Relaxed point defects in B5AsP4 (R3m)

Each is one defect in a periodic cell, named by the atoms that it adds and removes. Nearby atoms may have rearranged, and its site needn't be the most stable one. Unless it was free, the lattice is the bulk crystal's, which may come from another functional.

One As vacancy (As8B45P36, charge -3), loosely relaxed in r2SCAN:
89
Lattice="-4.8652 -8.4268 0 4.8652 -8.4268 0 0 -1.8726 13.243" pbc="T T T"
P -0.034 -16.856 1.928
P -1.653 -14.062 1.947
P 1.548 -14.046 1.892
P -3.261 -11.264 1.928
P -0.038 -11.297 1.894
P 3.214 -11.253 1.939
P -1.654 -8.444 1.926
P 1.595 -8.431 1.934
P -0.02 -5.636 1.933
B -0.044 -14.987 2.614
B -1.646 -12.211 2.615
B 1.589 -12.192 2.584
B -3.275 -9.384 2.583
B -0.023 -9.401 2.557
B 3.22 -9.375 2.588
B -1.667 -6.556 2.558
B 1.609 -6.56 2.615
B -0.019 -3.761 2.59
P 1.593 -12.189 4.547
P -0.03 -9.386 4.54
P -1.657 -6.568 4.539
P -0.018 -15 4.563
P -1.647 -12.18 4.564
P -3.266 -9.376 4.557
P 3.217 -9.376 4.556
P 1.587 -6.573 4.564
P -0.023 -3.761 4.559
B -0.022 -13.124 5.217
B -1.641 -10.314 5.225
B 1.598 -10.317 5.205
B -3.266 -7.504 5.226
B -0.032 -7.511 5.21
B 3.222 -7.504 5.218
B -1.647 -4.697 5.202
B 1.604 -4.698 5.221
B -0.021 -1.884 5.215
P -0.02 -13.125 7.183
P -1.641 -10.308 7.187
P 1.601 -10.313 7.173
P -3.261 -7.504 7.189
P -0.03 -7.507 7.176
P 3.223 -7.503 7.185
P -1.645 -4.697 7.168
P 1.604 -4.698 7.189
P -0.02 -1.88 7.187
B 1.606 -14.057 7.839
B 3.228 -11.256 7.823
B -3.26 -11.248 7.837
B -0.014 -11.249 7.834
B -1.64 -8.438 7.848
B 1.6 -8.44 7.833
B -0.025 -5.628 7.827
B -0.015 -16.855 7.856
B -1.629 -14.062 7.858
P -0.022 -16.841 9.837
P -1.621 -14.072 9.84
P 1.598 -14.06 9.815
P -3.261 -11.248 9.805
P -0.017 -11.25 9.803
P 3.23 -11.238 9.793
P -1.643 -8.437 9.81
P 1.61 -8.433 9.803
P -0.008 -5.634 9.796
B -1.638 -12.19 10.436
B 1.62 -12.182 10.427
B -3.265 -9.374 10.437
B -0.009 -9.372 10.436
B 3.235 -9.386 10.439
B -1.631 -6.556 10.434
B 1.598 -6.555 10.447
B -0.017 -3.76 10.431
B 0.015 -14.98 10.606
B 0.277 -14.833 12.357
As -1.628 -12.225 12.512
As 1.594 -12.198 12.508
As -0.015 -9.368 12.518
As -3.293 -9.343 12.514
As 3.255 -9.198 12.524
As -1.662 -6.568 12.516
As 1.749 -6.636 12.536
As -0.012 -3.753 12.516
B 1.42 -15.829 13.152
B -0.032 -13.339 13.155
B 3.228 -13.119 13.233
B -1.649 -10.317 13.221
B 1.637 -10.282 13.223
B 4.81 -10.306 13.214
B 0.01 -7.481 13.222
B 1.591 -4.732 13.213

One As vacancy (As8B45P36, charge -1, atomic moments summing to 1 μB), loosely relaxed in r2SCAN:
89
Lattice="-4.8652 -8.4268 0 4.8652 -8.4268 0 0 -1.8726 13.243" pbc="T T T"
B -1.499 -13.923 0
B -0.075 -11.367 0.017
B -3.244 -5.644 0.036
P -0.005 -16.85 1.937
P -1.595 -14.018 1.928
P 1.614 -14.046 1.931
P -0.016 -11.26 1.931
P -3.251 -11.236 1.937
P 3.229 -11.241 1.931
P -1.622 -8.429 1.931
P 1.62 -8.429 1.933
P 0 -5.618 1.926
B 0.006 -14.979 2.597
B -1.627 -12.167 2.611
B 1.614 -12.18 2.591
B -3.245 -9.362 2.587
B 0 -9.369 2.587
B 3.243 -9.367 2.585
B -1.618 -6.555 2.591
B 1.633 -6.548 2.573
B -0.006 -3.745 2.58
P 3.239 -9.366 4.55
P 1.623 -6.552 4.546
P -0.007 -3.748 4.541
P -0.002 -14.982 4.555
P -1.63 -12.17 4.564
P 1.618 -12.174 4.551
P -3.246 -9.364 4.551
P -0.003 -9.365 4.555
P -1.618 -6.558 4.554
B -0.001 -13.109 5.207
B -1.623 -10.299 5.21
B 1.623 -10.303 5.207
B -3.239 -7.492 5.203
B 0.006 -7.491 5.207
B 3.245 -7.493 5.203
B -1.619 -4.681 5.201
B 1.614 -4.679 5.201
B -0.001 -1.879 5.197
P -0.003 -13.11 7.169
P -1.624 -10.3 7.174
P 1.619 -10.3 7.173
P -3.245 -7.492 7.165
P 0.002 -7.492 7.174
P 3.241 -7.492 7.168
P -1.621 -4.682 7.165
P 1.613 -4.682 7.164
P -0.003 -1.878 7.162
B 0.004 -16.866 7.808
B -1.632 -14.039 7.808
B 1.631 -14.044 7.812
B -3.244 -11.237 7.822
B 0.001 -11.238 7.823
B 3.245 -11.237 7.823
B -1.619 -8.426 7.82
B 1.625 -8.427 7.825
B 0 -5.618 7.823
P 0.002 -16.843 9.778
P 1.607 -14.056 9.78
P -1.614 -14.049 9.778
P -3.244 -11.236 9.794
P -0.002 -11.241 9.791
P 3.238 -11.236 9.798
P -1.623 -8.427 9.788
P 1.626 -8.425 9.792
P -0.002 -5.621 9.794
B -0.002 -14.984 10.242
B -1.618 -12.182 10.426
B 1.619 -12.19 10.424
B -3.245 -9.356 10.423
B 0.005 -9.365 10.422
B 3.258 -9.354 10.424
B -1.63 -6.554 10.422
B 1.635 -6.549 10.423
B 0 -3.745 10.425
As 1.566 -12.262 12.503
As -1.613 -12.206 12.511
As 0.001 -9.366 12.501
As -3.253 -9.34 12.509
As 3.298 -9.287 12.502
As -1.672 -6.559 12.504
As 1.68 -6.537 12.503
As -0.021 -3.74 12.503
B 3.23 -13.115 13.23
B -4.861 -10.297 13.234
B -1.623 -10.31 13.225
B 1.626 -10.308 13.226
B 0.01 -7.485 13.219
B 1.603 -4.668 13.231

One As vacancy (As8B45P36, charge -2, atomic moments summing to 0.6 μB), loosely relaxed in r2SCAN:
89
Lattice="-4.8652 -8.4268 0 4.8652 -8.4268 0 0 -1.8726 13.243" pbc="T T T"
P -0.029 -16.866 1.94
P 1.553 -14.045 1.894
P -3.263 -11.263 1.932
P -0.034 -11.299 1.895
P 3.214 -11.254 1.938
P -1.654 -8.446 1.931
P 1.587 -8.446 1.944
P -0.028 -5.638 1.935
P -1.658 -14.09 1.953
B -0.034 -14.997 2.607
B -1.648 -12.217 2.592
B 1.591 -12.194 2.586
B -3.271 -9.387 2.589
B -0.031 -9.408 2.566
B 3.219 -9.38 2.591
B -1.669 -6.56 2.562
B 1.597 -6.572 2.612
B -0.022 -3.763 2.589
P -0.031 -9.39 4.545
P -1.659 -6.567 4.542
P -0.023 -15 4.563
P -1.648 -12.192 4.554
P 1.592 -12.189 4.55
P -3.268 -9.379 4.559
P 3.218 -9.377 4.559
P 1.589 -6.576 4.566
P -0.023 -3.761 4.558
B -0.022 -13.126 5.213
B -1.644 -10.321 5.216
B 1.599 -10.317 5.207
B -3.266 -7.505 5.221
B -0.032 -7.511 5.205
B 3.221 -7.505 5.219
B -1.646 -4.695 5.204
B 1.602 -4.701 5.217
B -0.021 -1.885 5.216
P -0.02 -13.123 7.18
P -1.642 -10.312 7.182
P 1.6 -10.311 7.175
P -3.264 -7.501 7.186
P -0.028 -7.506 7.173
P 3.225 -7.501 7.187
P -1.645 -4.691 7.173
P 1.607 -4.697 7.186
P -0.019 -1.877 7.187
B 1.607 -14.054 7.836
B -3.26 -11.248 7.834
B -0.014 -11.248 7.832
B 3.229 -11.245 7.83
B -1.64 -8.438 7.838
B 1.602 -8.438 7.83
B -0.021 -5.627 7.822
B -0.015 -16.853 7.856
B -1.628 -14.061 7.855
P -0.013 -16.83 9.837
P -1.612 -14.066 9.836
P 1.602 -14.053 9.809
P -3.258 -11.245 9.802
P -0.016 -11.246 9.801
P 3.232 -11.229 9.804
P -1.641 -8.435 9.803
P 1.608 -8.427 9.801
P -0.01 -5.627 9.792
B -1.636 -12.186 10.436
B 1.622 -12.177 10.427
B -3.263 -9.373 10.436
B -0.011 -9.369 10.433
B 3.237 -9.358 10.448
B -1.629 -6.553 10.427
B 1.608 -6.553 10.436
B -0.014 -3.754 10.431
B 0.02 -14.97 10.602
B 0.283 -14.826 12.348
As -1.62 -12.221 12.511
As 1.597 -12.203 12.503
As -0.026 -9.372 12.515
As -3.283 -9.338 12.512
As 3.246 -9.254 12.548
As -1.668 -6.563 12.504
As 1.705 -6.614 12.525
As -0.011 -3.751 12.511
B 1.42 -15.828 13.158
B -0.028 -13.333 13.161
B 3.232 -13.116 13.232
B -1.652 -10.319 13.228
B 1.614 -10.287 13.239
B 4.83 -10.299 13.232
B -0.001 -7.492 13.229
B 1.604 -4.721 13.223

One B vacancy (As9B44P36, charge -3), loosely relaxed in r2SCAN:
89
Lattice="-4.8652 -8.4268 0 4.8652 -8.4268 0 0 -1.8726 13.243" pbc="T T T"
B -1.598 -14.032 0.008
B 1.594 -14.029 0.008
B 0.004 -11.266 0.007
P -0.004 -16.853 1.932
P -1.629 -14.048 1.935
P 1.62 -14.048 1.938
P -3.243 -11.238 1.926
P -0.002 -11.233 1.936
P 3.238 -11.237 1.927
P -1.625 -8.428 1.935
P 1.614 -8.427 1.938
P -0.005 -5.622 1.931
B -0.001 -14.981 2.595
B -1.62 -12.174 2.592
B 1.622 -12.173 2.593
B -3.244 -9.366 2.588
B 0 -9.365 2.602
B 3.244 -9.365 2.587
B -1.623 -6.555 2.6
B 1.619 -6.556 2.601
B 0.002 -3.745 2.575
P 0.001 -3.746 4.533
P -0.004 -14.982 4.557
P -1.624 -12.173 4.554
P 1.622 -12.174 4.554
P -3.246 -9.365 4.553
P -0.002 -9.361 4.562
P 3.242 -9.366 4.552
P -1.621 -6.555 4.56
P 1.615 -6.556 4.56
B 0.002 -13.108 5.212
B -1.62 -10.3 5.211
B 1.625 -10.301 5.209
B -3.242 -7.492 5.215
B 0 -7.491 5.221
B 3.241 -7.494 5.211
B -1.609 -4.677 5.2
B 1.615 -4.677 5.2
B 0.003 -1.885 5.197
P -0.002 -13.119 7.179
P -1.623 -10.3 7.177
P 1.621 -10.302 7.175
P -3.256 -7.486 7.183
P -0.005 -7.49 7.181
P 3.246 -7.49 7.177
P -1.625 -4.685 7.165
P 1.626 -4.684 7.166
P 0 -1.87 7.164
B -0.002 -16.872 7.832
B -1.632 -14.04 7.832
B 1.64 -14.034 7.832
B -3.243 -11.239 7.82
B 0.003 -11.243 7.822
B 3.251 -11.238 7.818
B -1.628 -8.424 7.825
B 1.625 -8.428 7.822
B 0.004 -5.614 7.821
P -0.019 -16.804 9.794
P -1.568 -14.087 9.795
P 1.587 -14.053 9.797
P -0.001 -11.251 9.791
P -3.23 -11.231 9.795
P 3.239 -11.229 9.792
P -1.645 -8.417 9.792
P 1.624 -8.425 9.791
P 0.006 -5.63 9.793
B -1.632 -12.209 10.39
B 1.648 -12.182 10.394
B -3.282 -9.361 10.39
B -0.007 -9.365 10.406
B 3.267 -9.375 10.395
B -1.627 -6.525 10.394
B 1.638 -6.53 10.391
B 0.009 -3.746 10.409
As -0.003 -14.982 12.4
As -1.607 -12.186 12.487
As 1.608 -12.179 12.49
As -0.007 -9.365 12.496
As -3.253 -9.345 12.489
As 3.241 -9.349 12.491
As -1.641 -6.559 12.49
As 1.635 -6.563 12.489
As 0.001 -3.745 12.494
B -3.237 -13.112 13.224
B 3.241 -13.109 13.225
B -1.634 -10.305 13.228
B 1.625 -10.302 13.232
B 4.863 -10.296 13.229
B -0.002 -7.485 13.227

One B vacancy (As9B44P36, charge -2, atomic moments summing to 0.6 μB), loosely relaxed in r2SCAN:
89
Lattice="-4.8652 -8.4268 0 4.8652 -8.4268 0 0 -1.8726 13.243" pbc="T T T"
B -1.603 -14.032 0.017
B 1.595 -14.036 0.019
B -0.006 -11.264 0.014
P -0.005 -16.852 1.935
P 1.62 -14.05 1.947
P -1.63 -14.048 1.945
P -3.246 -11.238 1.927
P -0.006 -11.234 1.944
P 3.235 -11.238 1.927
P -1.624 -8.428 1.938
P 1.614 -8.428 1.939
P -0.005 -5.623 1.932
B -0.002 -14.982 2.598
B -1.624 -12.173 2.594
B 1.621 -12.173 2.593
B -3.244 -9.366 2.585
B 0 -9.364 2.603
B 3.243 -9.366 2.587
B -1.621 -6.555 2.6
B 1.618 -6.557 2.599
B -0.002 -3.746 2.571
P -3.246 -9.366 4.549
P -0.004 -3.746 4.53
P -0.004 -14.982 4.559
P -1.628 -12.172 4.553
P 1.619 -12.172 4.554
P -0.002 -9.36 4.563
P 3.241 -9.363 4.551
P -1.62 -6.557 4.558
P 1.615 -6.556 4.558
B -0.001 -13.107 5.207
B -1.622 -10.3 5.208
B 1.625 -10.3 5.209
B -3.24 -7.494 5.204
B 0.001 -7.49 5.22
B 3.242 -7.492 5.212
B -1.614 -4.678 5.196
B 1.61 -4.676 5.195
B 0.001 -1.882 5.193
P -0.009 -13.112 7.17
P -1.625 -10.302 7.174
P 1.621 -10.298 7.175
P -3.247 -7.495 7.165
P -0.001 -7.491 7.18
P 3.247 -7.483 7.177
P -1.621 -4.681 7.16
P 1.619 -4.681 7.157
P 0 -1.874 7.158
B 0.005 -16.867 7.818
B -1.64 -14.03 7.823
B 1.63 -14.044 7.805
B -3.247 -11.238 7.818
B 0.003 -11.239 7.82
B 3.248 -11.236 7.817
B -1.621 -8.427 7.821
B 1.629 -8.424 7.824
B 0.002 -5.614 7.819
P 0.035 -16.831 9.772
P 1.629 -14.062 9.753
P -1.589 -14.044 9.781
P -3.238 -11.233 9.79
P -0.011 -11.244 9.789
P 3.242 -11.232 9.787
P -1.627 -8.432 9.789
P 1.631 -8.415 9.791
P 0.003 -5.623 9.789
B -1.642 -12.189 10.398
B 1.607 -12.195 10.417
B -3.255 -9.373 10.403
B 0.009 -9.364 10.412
B 3.268 -9.342 10.417
B -1.628 -6.553 10.41
B 1.639 -6.53 10.404
B 0.003 -3.745 10.414
As -0.003 -14.988 12.424
As -1.612 -12.184 12.492
As 1.602 -12.184 12.503
As -3.249 -9.35 12.498
As -0.004 -9.366 12.498
As 3.243 -9.348 12.503
As -1.643 -6.566 12.5
As 1.635 -6.562 12.495
As -0.003 -3.746 12.496
B -1.629 -10.305 13.231
B 1.624 -10.303 13.232
B -0.002 -7.487 13.227
B -1.626 -4.685 13.224
B 1.625 -4.685 13.225
B -0.001 -1.872 13.231

One interstitial P atom (As9B45P37, charge +1), loosely relaxed in r2SCAN:
91
Lattice="-4.8652 -8.4268 0 4.8652 -8.4268 0 0 -1.8726 13.243" pbc="T T T"
B -1.593 -14.011 0.004
B -3.195 -11.238 0.013
B 0 -11.229 0.032
B -4.84 -8.408 0.011
B -1.601 -8.411 0.002
B -3.225 -5.607 0.012
B 0.018 -5.601 0.007
B 1.645 -8.299 0.098
B -1.531 -2.829 0.158
P -1.607 -8.418 1.947
P 0.015 -16.843 1.95
P -1.605 -14.028 1.955
P 1.635 -14.036 1.956
P -3.218 -11.236 1.954
P 0.008 -11.234 1.982
P 1.642 -8.367 2.023
P 0.017 -5.608 1.962
P 3.307 -11.251 2.062
B 0.015 -14.973 2.594
B -1.606 -12.167 2.612
B 1.646 -12.172 2.62
B -3.227 -9.363 2.575
B 0.018 -9.344 2.606
B 3.271 -9.347 2.628
B -1.603 -6.546 2.597
B 1.644 -6.514 2.64
B 0.054 -3.756 2.65
P 0.007 -14.985 4.549
P -3.239 -9.371 4.522
P -1.618 -12.17 4.561
P 1.627 -12.173 4.574
P 0.008 -9.353 4.562
P 3.256 -9.354 4.579
P -1.612 -6.556 4.557
P 1.634 -6.534 4.588
P 0.026 -3.755 4.592
B 0 -13.112 5.187
B -1.62 -10.291 5.175
B 1.632 -10.296 5.206
B -3.232 -7.516 5.161
B 0.013 -7.482 5.212
B 3.257 -7.484 5.217
B -1.61 -4.683 5.215
B 1.642 -4.676 5.24
B 0.018 -1.874 5.201
P -0.019 -13.122 7.13
P -1.637 -10.289 7.119
P -3.242 -7.537 7.1
P 1.611 -10.293 7.165
P 0.003 -7.488 7.173
P 3.247 -7.493 7.174
P -1.625 -4.699 7.176
P 1.627 -4.68 7.186
P 0.008 -1.877 7.158
B 1.601 -14.114 7.69
B -0.034 -11.231 7.732
B 0.005 -16.863 7.811
B -1.622 -14.05 7.822
B -3.227 -11.232 7.815
B 3.238 -11.235 7.801
B -1.614 -8.433 7.803
B 1.626 -8.426 7.82
B 0.007 -5.617 7.824
P 1.491 -14.297 9.6
P -0.119 -11.215 9.676
P 3.501 -11.028 9.725
P 0.009 -16.858 9.783
P -1.645 -14.061 9.781
P -3.173 -11.215 9.782
P -1.606 -8.433 9.778
P 1.626 -8.425 9.783
P 0.001 -5.6 9.779
B 1.132 -12.513 10.014
B -0.065 -15.049 10.411
B -1.629 -12.191 10.424
B -3.216 -9.354 10.429
B 0.034 -9.383 10.424
B 3.275 -9.281 10.437
B 1.607 -6.554 10.423
B -1.647 -6.521 10.414
B 0.135 -3.717 10.413
P 2.605 -12.403 10.992
As 0.032 -14.963 12.498
As -1.593 -12.15 12.504
As -3.223 -9.348 12.511
As 0.014 -9.349 12.51
As 3.276 -9.328 12.52
As -1.615 -6.534 12.53
As 1.637 -6.546 12.505
As 0.055 -3.73 12.546
As 1.665 -12.083 12.928

One interstitial P atom (As9B45P37, charge -1), loosely relaxed in r2SCAN:
91
Lattice="-4.8652 -8.4268 0 4.8652 -8.4268 0 0 -1.8726 13.243" pbc="T T T"
B -1.613 -14.025 0.038
P -0.02 -16.861 1.93
P 1.59 -14.057 1.896
P -3.277 -11.249 1.921
P -0.051 -11.229 1.879
P 3.205 -11.242 1.907
P -1.65 -8.459 1.889
P 1.598 -8.433 1.927
P -0.03 -5.637 1.918
P -1.638 -14.042 1.956
B 1.549 -12.161 2.485
B -1.649 -6.606 2.516
B -0.02 -14.992 2.581
B -1.655 -12.169 2.575
B -3.266 -9.385 2.568
B -0.022 -9.372 2.569
B 3.224 -9.374 2.572
B 1.6 -6.561 2.581
B -0.034 -3.757 2.571
P 1.54 -12.169 4.416
P -0.034 -15.002 4.536
P -1.673 -12.177 4.53
P -3.276 -9.398 4.531
P -0.019 -9.378 4.545
P 3.217 -9.379 4.537
P -1.658 -6.629 4.453
P 1.59 -6.566 4.543
P -0.058 -3.777 4.541
B -1.706 -4.771 4.906
B -0.065 -13.126 5.163
B -1.639 -10.312 5.194
B 1.617 -10.329 5.174
B -3.279 -7.533 5.167
B -0.029 -7.493 5.19
B 3.215 -7.508 5.19
B 1.577 -4.696 5.195
B -0.035 -1.899 5.201
P 2.359 -13.082 6.586
P -0.136 -13.15 7.149
P -3.307 -7.558 7.13
P 1.66 -10.368 7.164
P -1.606 -10.295 7.159
P -0.024 -7.463 7.166
P 3.211 -7.505 7.158
P 1.638 -4.681 7.159
P 0.04 -1.817 7.17
B 1.352 -14.215 7.74
B -0.01 -16.859 7.8
B -1.687 -14.059 7.802
B 0.005 -11.271 7.804
B -3.224 -11.224 7.802
B -1.638 -8.411 7.8
B 1.606 -8.45 7.804
B 0.192 -5.65 7.909
B 3.376 -10.983 7.976
P -1.238 -4.447 8.07
P 1.667 -14.014 9.691
P 0.004 -16.824 9.778
P -1.613 -14.048 9.769
P -3.234 -11.223 9.767
P 0.004 -11.234 9.763
P -1.62 -8.417 9.766
P 1.627 -8.419 9.788
P 3.272 -11.112 9.89
P 0.089 -5.644 9.866
B 0.035 -14.956 10.391
B -1.618 -12.172 10.387
B 1.645 -12.139 10.388
B -3.239 -9.351 10.398
B 0.004 -9.36 10.4
B -1.593 -6.548 10.391
B 0.031 -3.721 10.447
B 3.263 -9.286 10.502
B 1.675 -6.566 10.485
As -0.01 -14.973 12.474
As -1.646 -12.18 12.453
As 1.607 -12.165 12.47
As -3.257 -9.363 12.474
As -0.014 -9.368 12.482
As 3.238 -9.324 12.544
As -1.635 -6.554 12.473
As 1.633 -6.57 12.531
As -0.003 -3.74 12.507
B 1.607 -15.92 13.203
B -0.028 -13.095 13.19
B 3.23 -13.106 13.209
B -1.638 -10.318 13.196
B 1.613 -10.294 13.226
B 4.858 -10.294 13.235
B -0.013 -7.495 13.221
B 1.612 -4.688 13.228

One interstitial P atom (As9B45P37, charge +2, atomic moments summing to 0.5 μB), loosely relaxed in r2SCAN:
91
Lattice="-4.8652 -8.4268 0 4.8652 -8.4268 0 0 -1.8726 13.243" pbc="T T T"
P 3.69 -9.589 0.843
P -1.639 -14.034 1.93
P 1.615 -14.044 1.943
P -3.273 -11.22 1.931
P -0.023 -11.231 1.931
P -1.624 -8.418 1.935
P -0.012 -5.625 1.933
P 0.14 -16.738 2.042
P 3.202 -11.406 2.043
P 1.526 -8.381 1.961
B 0.005 -14.903 2.623
B -1.64 -12.162 2.582
B 1.554 -12.218 2.623
B -3.203 -9.364 2.618
B -0.032 -9.365 2.599
B -1.628 -6.552 2.589
B 1.612 -6.531 2.601
B 0.013 -3.772 2.619
B 3.14 -9.33 2.667
P -1.628 -6.552 4.548
P -0.003 -14.963 4.576
P -1.632 -12.166 4.55
P 1.604 -12.179 4.576
P -3.235 -9.36 4.571
P -0.011 -9.36 4.552
P 3.242 -9.362 4.607
P 1.613 -6.548 4.557
P 0 -3.754 4.573
B -0.014 -13.098 5.217
B -1.617 -10.299 5.199
B 1.608 -10.302 5.199
B -3.243 -7.484 5.197
B -0.005 -7.489 5.189
B 3.241 -7.474 5.202
B -1.626 -4.683 5.199
B 1.627 -4.681 5.204
B 0.012 -1.876 5.199
P -0.009 -7.491 7.143
P -0.012 -13.102 7.169
P -1.622 -10.295 7.152
P 1.611 -10.296 7.156
P -3.248 -7.484 7.155
P 3.237 -7.483 7.163
P -1.629 -4.683 7.155
P 1.621 -4.681 7.159
P -0.001 -1.87 7.158
B 0.001 -16.848 7.793
B -1.624 -14.041 7.81
B 1.618 -14.042 7.798
B -3.235 -11.23 7.785
B -0.006 -11.229 7.801
B 3.239 -11.232 7.786
B -1.624 -8.423 7.792
B 1.614 -8.421 7.789
B -0.001 -5.625 7.78
P -3.227 -11.228 9.736
P 3.231 -11.228 9.742
P 1.605 -8.421 9.748
P -0.001 -5.637 9.732
P -0.004 -16.845 9.753
P -1.625 -14.044 9.769
P 1.614 -14.044 9.757
P -0.009 -11.226 9.757
P -1.627 -8.425 9.754
B 0.011 -3.751 10.282
B 0.001 -14.978 10.401
B -1.618 -12.17 10.399
B 1.613 -12.171 10.367
B -3.248 -9.36 10.383
B -0.007 -9.358 10.394
B 3.237 -9.348 10.356
B 1.623 -6.555 10.394
B -1.625 -6.55 10.385
As 0.132 -3.823 12.312
As 1.558 -12.17 12.432
As 3.205 -9.301 12.419
As -0.006 -14.977 12.479
As -1.608 -12.168 12.48
As -0.019 -9.359 12.473
As -3.207 -9.34 12.466
As -1.628 -6.59 12.469
As 1.618 -6.569 12.478
B -0.009 -18.677 13.183
B -1.617 -15.9 13.23
B 1.604 -15.908 13.238
B -3.209 -13.126 13.226
B -0.01 -13.119 13.231
B 3.206 -13.121 13.206
B -1.625 -10.305 13.235
B 1.61 -10.291 13.224
B -0.001 -7.49 13.233

One interstitial As atom (As10B45P36, charge +1), loosely relaxed in r2SCAN:
91
Lattice="-4.8652 -8.4268 0 4.8652 -8.4268 0 0 -1.8726 13.243" pbc="T T T"
B 1.569 -14.052 0.034
B -3.241 -11.236 0.001
B -0.031 -11.248 0.024
B 3.235 -11.228 0.021
B -1.625 -8.424 0.013
P 2.796 -6.467 1.149
P -0.023 -5.595 1.943
P -0.015 -16.823 1.971
P 1.677 -14.03 1.983
P -3.244 -11.212 1.954
P 0.038 -11.174 1.969
P 3.258 -11.218 1.965
P 1.566 -8.504 1.972
P -1.622 -8.424 1.957
As -1.212 -13.754 2.627
B 1.644 -12.151 2.624
B -0.015 -9.376 2.626
B 3.242 -9.351 2.629
B -3.247 -9.34 2.618
B 1.479 -6.656 2.605
B -1.588 -6.557 2.618
B 0.026 -3.734 2.616
B -1.579 -11.857 2.742
B 0.276 -15.084 2.843
P 1.651 -12.15 4.581
P -3.217 -9.343 4.598
P 0.03 -9.333 4.59
P 3.267 -9.349 4.585
P -1.573 -6.543 4.584
P 1.685 -6.514 4.579
P 0.025 -3.724 4.574
P 0.141 -15.015 4.742
P -1.586 -12.05 4.695
B 1.648 -10.28 5.225
B 0.053 -7.463 5.224
B 3.305 -7.483 5.241
B -1.593 -4.669 5.205
B 1.66 -4.629 5.227
B 0.029 -1.856 5.227
B 0.051 -13.081 5.269
B -1.585 -10.213 5.306
B -3.137 -7.506 5.322
P 0.025 -13.085 7.217
P -1.6 -10.257 7.243
P 1.636 -10.287 7.181
P -3.184 -7.493 7.245
P 0.024 -7.469 7.184
P 3.267 -7.477 7.195
P -1.614 -4.674 7.152
P 1.637 -4.658 7.188
P 0.019 -1.863 7.184
B 0.035 -16.843 7.827
B -1.602 -14.026 7.828
B 1.649 -14.034 7.839
B -3.224 -11.214 7.844
B 3.26 -11.244 7.791
B 1.638 -8.413 7.813
B 0.001 -5.59 7.799
B 0.023 -11.214 7.853
B -1.577 -8.404 7.89
P 3.244 -11.26 9.735
P -0.029 -5.592 9.747
P 0.017 -16.848 9.774
P -1.627 -14.026 9.784
P 1.622 -14.037 9.793
P -3.239 -11.223 9.804
P 0.007 -11.222 9.811
P -1.603 -8.412 9.832
P 1.614 -8.413 9.759
B 3.253 -9.395 10.274
B 1.577 -6.512 10.333
B 0.003 -14.97 10.415
B -1.615 -12.161 10.434
B 1.626 -12.171 10.426
B -3.232 -9.352 10.439
B 0.016 -9.352 10.444
B -1.627 -6.538 10.44
B 0.003 -3.734 10.418
As 3.243 -9.485 12.29
As 1.491 -6.494 12.364
As -0.041 -14.985 12.495
As -1.63 -12.166 12.512
As 1.598 -12.2 12.51
As -3.247 -9.358 12.517
As -0.008 -9.359 12.515
As -1.673 -6.545 12.524
As -0.011 -3.74 12.515
B 3.097 -7.496 12.804
B -0.004 -18.71 13.239
B 1.603 -10.324 13.238
B -0.042 -7.478 13.233

One interstitial As atom (As10B45P36, charge +3), loosely relaxed in r2SCAN:
91
Lattice="-4.8652 -8.4268 0 4.8652 -8.4268 0 0 -1.8726 13.243" pbc="T T T"
B -1.616 -8.355 0.035
B 1.618 -8.365 0.029
B 3.193 -5.651 0.031
B -3.171 -5.65 0.038
B -1.565 -2.85 0.031
B 1.57 -2.838 0.026
B -0.002 -11.233 0.087
P -0.004 -16.853 1.935
P 0 -5.618 1.944
P -1.635 -14.053 1.968
P 1.635 -14.055 1.973
P -3.257 -11.241 1.963
P -0.005 -11.235 2.018
P 3.254 -11.244 1.964
P -1.627 -8.411 1.972
P 1.618 -8.413 1.964
B 0.002 -14.986 2.584
B -1.634 -12.179 2.596
B 1.636 -12.18 2.595
B -3.248 -9.361 2.58
B 3.247 -9.362 2.577
B 0.001 -9.348 2.598
B -1.608 -6.549 2.608
B 1.615 -6.55 2.605
B 0.003 -3.754 2.596
P -0.002 -14.986 4.541
P -3.249 -9.362 4.534
P 3.242 -9.362 4.534
P -0.002 -3.747 4.546
P -1.629 -12.171 4.552
P 1.624 -12.172 4.551
P -0.004 -9.357 4.555
P -1.619 -6.554 4.558
P 1.614 -6.553 4.555
B 0.001 -13.111 5.171
B -1.627 -10.295 5.175
B 1.626 -10.296 5.173
B -3.242 -7.495 5.174
B 0.001 -7.488 5.198
B 3.244 -7.494 5.172
B -1.614 -4.68 5.182
B 1.618 -4.68 5.183
B 0.001 -1.872 5.17
P -0.001 -13.108 7.124
P -1.638 -10.29 7.129
P 1.627 -10.289 7.128
P -3.245 -7.506 7.127
P 3.236 -7.505 7.126
P -1.612 -4.677 7.131
P 1.604 -4.675 7.131
P -0.007 -1.873 7.124
P -0.004 -7.491 7.152
B 1.635 -14.053 7.728
B -1.63 -14.05 7.722
B -0.002 -11.223 7.727
B -0.003 -16.859 7.773
B -3.251 -11.233 7.773
B 3.244 -11.232 7.775
B -1.622 -8.427 7.791
B 1.62 -8.425 7.79
B 0.001 -5.62 7.791
P -1.723 -14.102 9.65
P -0.016 -16.911 9.733
P 1.725 -14.105 9.654
P -3.3 -11.212 9.732
P 3.282 -11.206 9.735
P -0.003 -11.12 9.659
P -1.627 -8.431 9.754
P 1.618 -8.425 9.751
P -0.001 -5.617 9.752
B 0.008 -15.062 10.325
B -1.692 -12.119 10.331
B 1.677 -12.14 10.341
B -3.239 -9.358 10.407
B 3.231 -9.362 10.408
B 0.005 -9.326 10.406
B -1.586 -6.575 10.407
B 1.594 -6.573 10.402
B -0.005 -3.755 10.408
As -0.022 -13.133 11.221
As -3.256 -9.367 12.487
As 0.002 -9.353 12.488
As 3.243 -9.367 12.492
As -1.608 -6.561 12.488
As 1.625 -6.554 12.483
As -0.006 -3.739 12.489
As 0.014 -15.142 12.642
As -1.765 -12.078 12.62
As 1.749 -12.106 12.623
B 4.861 -10.299 13.236
B 0.013 -7.488 13.234
